Relaxed crystal structures

CaHgO2 (R-3m), relaxed in r2SCAN+rVV10:
{"group": "R-3m", "cell": {"a": 3.448, "c": 16.119}, "sites": [["Ca", "3a", 0, 0, 0], ["Hg", "3b", 0, 0, 0.5], ["O", "6c", 0, 0, 0.2547]]}

SrCdO2 (R-3m), relaxed in r2SCAN+rVV10:
{"group": "R-3m", "cell": {"a": 3.507, "c": 16.528}, "sites": [["Sr", "3a", 0, 0, 0], ["Cd", "3b", 0, 0, 0.5], ["O", "6c", 0, 0, 0.2449]]}

MgHgO2 (R-3m), relaxed in r2SCAN+rVV10:
{"group": "R-3m", "cell": {"a": 3.154, "c": 16.25}, "sites": [["Mg", "3a", 0, 0, 0], ["Hg", "3b", 0, 0, 0.5], ["O", "6c", 0, 0, 0.2652]]}
